Relaxed structures: I4/mmm La2BiO2(101) on Fd-3m Si(100)

3 cells of La2BiO2(101) on 6 of Si(100), with [1-1-1] along [011]; the film is strained by +2.3% and −3.3% in the plane and +0.9% along its normal. The learned potential PET-MAD placed the film on the substrate, for up to three pairs of terminations. DFT then relaxed up to 6 Å on each side of the interface, with the rest of the substrate held and the rest of the film rigid, and the same atoms of each slab alone.

The interface (9 Bi, 12 H, 18 La, 18 O and 102 Si atoms), relaxed in r2SCAN+rVV10:
159
Lattice="-7.6806 0 0 -3.8403 -11.5209 0 0 0 48" pbc="T T F"
H -9.598 -9.861 6.822
H -5.758 -9.861 6.822
H -9.598 -6.021 6.822
H -5.758 -6.021 6.822
H -5.758 -2.181 6.822
H -1.918 -2.181 6.822
H -9.606 -7.83 7.972
H -5.766 -7.83 7.972
H -5.766 -3.99 7.972
H -1.926 -3.99 7.972
H -5.766 -0.15 7.972
H -1.926 -0.15 7.972
Si -9.601 -9.298 8.196
Si -5.761 -9.298 8.196
Si -5.761 -5.457 8.196
Si -1.92 -5.457 8.196
Si -5.761 -1.617 8.196
Si -1.92 -1.617 8.196
Si -7.682 -9.625 9.487
Si -3.842 -9.625 9.487
Si -7.682 -5.785 9.487
Si -3.842 -5.785 9.487
Si -7.682 -1.945 9.487
Si -3.842 -1.945 9.487
Si -7.68 -7.703 10.843
Si -3.84 -7.703 10.843
Si -7.68 -3.863 10.843
Si -3.84 -3.863 10.843
Si -7.68 -0.022 10.843
Si -3.84 -0.022 10.843
Si -9.601 -11.519 12.199
Si -5.761 -11.519 12.199
Si -9.601 -7.679 12.199
Si -5.761 -7.679 12.199
Si -5.761 -3.838 12.199
Si -1.921 -3.838 12.199
Si -9.601 -9.601 13.554
Si -5.76 -9.601 13.554
Si -5.76 -5.76 13.554
Si -1.92 -5.76 13.554
Si -5.76 -1.92 13.554
Si -1.92 -1.92 13.554
Si -7.681 -9.601 14.912
Si -3.84 -9.601 14.912
Si -7.681 -5.76 14.912
Si -3.84 -5.76 14.912
Si -7.681 -1.92 14.912
Si -3.84 -1.92 14.912
Si -7.681 -7.681 16.27
Si -3.84 -7.681 16.27
Si -7.681 -3.84 16.27
Si -3.84 -3.84 16.27
Si -3.84 0 16.27
Si 0 0 16.27
Si -9.601 -7.681 17.627
Si -5.76 -7.681 17.627
Si -5.76 -3.84 17.627
Si -1.92 -3.84 17.627
Si -5.76 0 17.627
Si -1.92 0 17.627
Si -9.601 -9.601 18.985
Si -5.76 -9.601 18.985
Si -5.76 -5.76 18.985
Si -1.92 -5.76 18.985
Si -5.76 -1.92 18.985
Si -1.92 -1.92 18.985
Si -7.681 -9.601 20.343
Si -3.84 -9.601 20.343
Si -7.681 -5.76 20.343
Si -3.84 -5.76 20.343
Si -7.681 -1.92 20.343
Si -3.84 -1.92 20.343
Si -7.681 -7.681 21.701
Si -3.84 -7.681 21.701
Si -7.681 -3.84 21.701
Si -3.84 -3.84 21.701
Si -3.84 0 21.701
Si 0 0 21.701
Si -9.601 -7.681 23.058
Si -5.76 -7.681 23.058
Si -5.76 -3.84 23.058
Si -1.92 -3.84 23.058
Si -5.76 0 23.058
Si -1.92 0 23.058
Si -9.601 -9.601 24.416
Si -5.76 -9.601 24.416
Si -5.76 -5.76 24.416
Si -1.92 -5.76 24.416
Si -5.76 -1.92 24.416
Si -1.92 -1.92 24.416
Si -7.688 -9.562 25.716
Si -3.849 -2.019 25.746
Si -3.846 -5.848 25.803
Si -7.669 -5.694 25.786
Si -7.672 -1.859 25.771
Si -3.838 -9.584 25.856
Si -3.864 -0.027 26.924
Si -7.667 -7.648 27.076
Si -3.895 -3.948 27.148
Si -7.593 -3.727 27.141
Si -7.643 -0.002 27.223
Si -3.912 -7.696 27.315
Si -5.893 -11.437 28.354
Si -1.897 -3.804 28.387
Si -9.519 -7.801 28.498
Si -5.592 -0.121 28.468
Si -5.938 -7.697 28.648
Si -5.742 -3.865 28.648
Si -9.009 -5.737 29.599
Si -2.548 -1.839 29.594
Si -8.886 -9.764 29.766
Si -6.495 -9.697 29.853
Si -6.476 -5.758 30.001
Si -5.041 -1.945 29.956
O -1.627 -1.607 31.015
O -2.14 -5.491 31.096
La -11.414 -11.239 31.317
O -3.882 -9.056 31.46
La -8.391 -3.701 31.818
La -9.796 -7.792 31.877
La -5.676 -8.535 32.771
La -4.346 -4.752 32.773
La -3.222 -0.887 32.815
O -5.306 -10.902 33.08
O -2.608 -3.231 33.07
O -3.909 -6.94 33.16
Bi -6.446 -1.968 34.13
Bi -9.209 -10.097 34.214
Bi -7.746 -5.936 34.269
O -5.188 -8.76 35.081
O -3.919 -4.898 35.066
O -2.646 -1.116 35.061
La -4.773 -11.043 35.445
La -3.47 -7.196 35.528
La -2.182 -3.369 35.519
La -6.866 -8.23 36.782
La -5.586 -4.39 36.782
La -4.306 -0.55 36.782
O -6.412 -10.513 37.044
O -5.132 -6.673 37.044
O -3.852 -2.833 37.044
Bi -10.187 -9.529 38.301
Bi -8.907 -5.689 38.301
Bi -7.626 -1.848 38.301
O -6.294 -8.42 39.038
O -5.014 -4.58 39.038
O -3.734 -0.74 39.038
La -5.802 -10.701 39.379
La -4.522 -6.861 39.379
La -3.242 -3.02 39.379
La -7.611 -8.03 40.926
La -6.331 -4.19 40.926
La -5.051 -0.35 40.926
O -7.284 -10.271 41.094
O -6.004 -6.43 41.094
O -4.724 -2.59 41.094
Bi -3.255 -9.27 41.229
Bi -1.975 -5.43 41.229
Bi -0.695 -1.59 41.229

The strained slab of I4/mmm La2BiO2(101) alone (9 Bi, 18 La and 18 O atoms), relaxed in r2SCAN+rVV10:
45
Lattice="-7.6806 0 0 -3.8403 -11.5209 0 0 0 23.04" pbc="T T F"
O -4.047 -9.145 6.565
O -2.764 -5.301 6.566
O -1.488 -1.464 6.566
La -11.392 -11.393 6.99
La -10.111 -7.55 6.988
La -8.827 -3.711 6.994
La -5.71 -8.617 8.251
La -4.429 -4.775 8.251
La -3.153 -0.937 8.252
O -5.262 -10.895 8.514
O -3.983 -7.052 8.511
O -2.698 -3.213 8.517
Bi -9.003 -9.837 9.198
Bi -7.731 -6.019 9.198
Bi -6.443 -2.168 9.191
O -5.106 -8.823 10.447
O -3.829 -4.981 10.447
O -2.55 -1.141 10.447
La -4.66 -11.104 10.894
La -3.379 -7.264 10.894
La -2.099 -3.424 10.895
La -6.863 -8.248 12.051
La -5.582 -4.408 12.051
La -4.302 -0.568 12.051
O -6.409 -10.531 12.313
O -5.128 -6.69 12.313
O -3.848 -2.85 12.313
Bi -10.183 -9.547 13.571
Bi -8.903 -5.706 13.571
Bi -7.623 -1.866 13.571
O -6.291 -8.438 14.307
O -5.011 -4.597 14.307
O -3.73 -0.757 14.307
La -5.798 -10.718 14.648
La -4.518 -6.878 14.648
La -3.238 -3.038 14.648
La -7.608 -8.048 16.195
La -6.328 -4.208 16.195
La -5.048 -0.367 16.195
O -7.281 -10.288 16.363
O -6.001 -6.448 16.363
O -4.721 -2.607 16.363
Bi -3.251 -9.288 16.498
Bi -1.971 -5.447 16.498
Bi -0.691 -1.607 16.498

The interface (9 Bi, 12 H, 18 La, 18 O and 102 Si atoms), relaxed in r2SCAN+rVV10:
159
Lattice="-7.6806 0 0 -3.8403 -11.5209 0 0 0 50.4" pbc="T T F"
H -9.598 -9.861 7.33
H -5.758 -9.861 7.33
H -9.598 -6.021 7.33
H -5.758 -6.021 7.33
H -5.758 -2.181 7.33
H -1.918 -2.181 7.33
H -9.606 -7.83 8.48
H -5.766 -7.83 8.48
H -5.766 -3.99 8.48
H -1.926 -3.99 8.48
H -5.766 -0.15 8.48
H -1.926 -0.15 8.48
Si -9.601 -9.298 8.704
Si -5.761 -9.298 8.704
Si -5.761 -5.457 8.704
Si -1.92 -5.457 8.704
Si -5.761 -1.617 8.704
Si -1.92 -1.617 8.704
Si -7.682 -9.625 9.995
Si -3.842 -9.625 9.995
Si -7.682 -5.785 9.995
Si -3.842 -5.785 9.995
Si -7.682 -1.945 9.995
Si -3.842 -1.945 9.995
Si -7.68 -7.703 11.351
Si -3.84 -7.703 11.351
Si -7.68 -3.863 11.351
Si -3.84 -3.863 11.351
Si -7.68 -0.022 11.351
Si -3.84 -0.022 11.351
Si -9.601 -11.519 12.707
Si -5.761 -11.519 12.707
Si -9.601 -7.679 12.707
Si -5.761 -7.679 12.707
Si -5.761 -3.838 12.707
Si -1.921 -3.838 12.707
Si -9.601 -9.601 14.062
Si -5.76 -9.601 14.062
Si -5.76 -5.76 14.062
Si -1.92 -5.76 14.062
Si -5.76 -1.92 14.062
Si -1.92 -1.92 14.062
Si -7.681 -9.601 15.42
Si -3.84 -9.601 15.42
Si -7.681 -5.76 15.42
Si -3.84 -5.76 15.42
Si -7.681 -1.92 15.42
Si -3.84 -1.92 15.42
Si -7.681 -7.681 16.778
Si -3.84 -7.681 16.778
Si -7.681 -3.84 16.778
Si -3.84 -3.84 16.778
Si -3.84 0 16.778
Si 0 0 16.778
Si -9.601 -7.681 18.135
Si -5.76 -7.681 18.135
Si -5.76 -3.84 18.135
Si -1.92 -3.84 18.135
Si -5.76 0 18.135
Si -1.92 0 18.135
Si -9.601 -9.601 19.493
Si -5.76 -9.601 19.493
Si -5.76 -5.76 19.493
Si -1.92 -5.76 19.493
Si -5.76 -1.92 19.493
Si -1.92 -1.92 19.493
Si -7.681 -9.601 20.851
Si -3.84 -9.601 20.851
Si -7.681 -5.76 20.851
Si -3.84 -5.76 20.851
Si -7.681 -1.92 20.851
Si -3.84 -1.92 20.851
Si -7.681 -7.681 22.209
Si -3.84 -7.681 22.209
Si -7.681 -3.84 22.209
Si -3.84 -3.84 22.209
Si -3.84 0 22.209
Si 0 0 22.209
Si -9.601 -7.681 23.566
Si -5.76 -7.681 23.566
Si -5.76 -3.84 23.566
Si -1.92 -3.84 23.566
Si -5.76 0 23.566
Si -1.92 0 23.566
Si -9.601 -9.601 24.924
Si -5.76 -9.601 24.924
Si -5.76 -5.76 24.924
Si -1.92 -5.76 24.924
Si -5.76 -1.92 24.924
Si -1.92 -1.92 24.924
Si -3.846 -9.591 26.22
Si -7.68 -9.582 26.348
Si -7.679 -5.82 26.314
Si -3.84 -5.697 26.289
Si -7.684 -2.021 26.271
Si -3.834 -1.858 26.274
Si -3.853 -7.675 27.55
Si -7.684 -0.031 27.473
Si -3.823 -3.726 27.642
Si -7.685 -11.508 27.715
Si -7.686 -3.93 27.69
Si -7.687 -7.693 27.787
Si -5.888 -0.039 28.948
Si -9.729 -7.634 29.03
Si -5.731 -3.843 29.021
Si -1.804 -0.019 28.953
Si -5.65 -7.642 29.059
Si -1.938 -3.907 29.065
Si -10.146 -9.633 30.215
Si -5.188 -9.634 30.253
Si -5.019 -5.709 30.287
Si -6.265 -1.921 30.319
Si -1.48 -1.924 30.28
Si -2.584 -5.771 30.388
Bi -7.606 -9.854 31.836
Bi -3.964 -1.425 31.898
Bi -6.213 -5.259 32.626
O -0.889 -0.335 33.333
O -3.377 -8.122 33.351
La -9.509 -6.399 33.402
O -2.183 -4.146 33.366
La -8.238 -2.622 33.471
La -10.769 -10.324 33.553
La -5.051 -7.503 34.84
La -3.862 -3.676 34.834
La -6.372 -11.362 34.901
O -3.373 -5.932 35.247
O -4.64 -9.813 35.259
O -2.082 -2.091 35.276
Bi -8.327 -8.448 36.161
Bi -7.323 -5.091 36.221
Bi -5.878 -0.996 36.17
O -4.552 -7.699 37.247
O -3.332 -3.828 37.233
O -2.017 -0.001 37.253
La -4.1 -9.97 37.537
La -2.836 -6.12 37.514
La -1.553 -2.312 37.517
La -7.564 -10.965 38.75
La -6.283 -7.125 38.75
La -5.003 -3.284 38.75
O -5.821 -9.415 39.178
O -4.541 -5.575 39.178
O -3.261 -1.735 39.178
Bi -9.688 -8.381 40.519
Bi -8.407 -4.541 40.519
Bi -7.127 -0.701 40.519
O -6.996 -11.171 41.125
O -5.716 -7.331 41.125
O -4.436 -3.491 41.125
La -5.266 -9.61 41.4
La -3.986 -5.769 41.4
La -2.706 -1.929 41.4
La -8.515 -10.681 42.673
La -7.235 -6.841 42.673
La -5.955 -3.001 42.673
O -6.905 -9.091 43.093
O -5.625 -5.25 43.093
O -4.345 -1.41 43.093

The strained slab of I4/mmm La2BiO2(101) alone (9 Bi, 18 La and 18 O atoms), relaxed in r2SCAN+rVV10:
45
Lattice="-7.6806 0 0 -3.8403 -11.5209 0 0 0 23.04" pbc="T T F"
Bi -7.774 -8.926 6.622
Bi -6.489 -5.056 6.633
Bi -5.224 -1.238 6.628
O -3.711 -7.911 6.69
O -2.44 -4.082 6.689
O -1.162 -0.232 6.676
La -3.395 -10.149 6.848
La -0.844 -2.468 6.846
La -9.768 -6.315 6.891
La -6.473 -11.329 8.422
La -5.194 -7.484 8.414
La -3.911 -3.649 8.426
O -4.655 -9.779 8.763
O -3.374 -5.936 8.781
O -2.093 -2.097 8.766
Bi -8.512 -8.669 9.56
Bi -7.235 -4.838 9.569
Bi -5.953 -0.997 9.567
O -4.56 -7.681 10.75
O -1.994 -0.001 10.748
O -3.271 -3.84 10.754
La -4.071 -9.969 10.982
La -2.79 -6.133 10.996
La -1.508 -2.291 10.989
La -7.559 -10.954 12.177
La -6.279 -7.114 12.177
La -4.998 -3.274 12.177
O -5.816 -9.405 12.605
O -4.536 -5.564 12.605
O -3.256 -1.724 12.605
Bi -9.683 -8.37 13.946
Bi -8.402 -4.53 13.946
Bi -7.122 -0.69 13.946
O -6.991 -11.16 14.552
O -5.711 -7.32 14.552
O -4.431 -3.48 14.552
La -5.261 -9.599 14.827
La -3.981 -5.758 14.827
La -2.701 -1.918 14.827
La -8.511 -10.671 16.1
La -7.231 -6.83 16.1
La -5.95 -2.99 16.1
O -6.9 -9.08 16.52
O -5.62 -5.24 16.52
O -4.34 -1.399 16.52
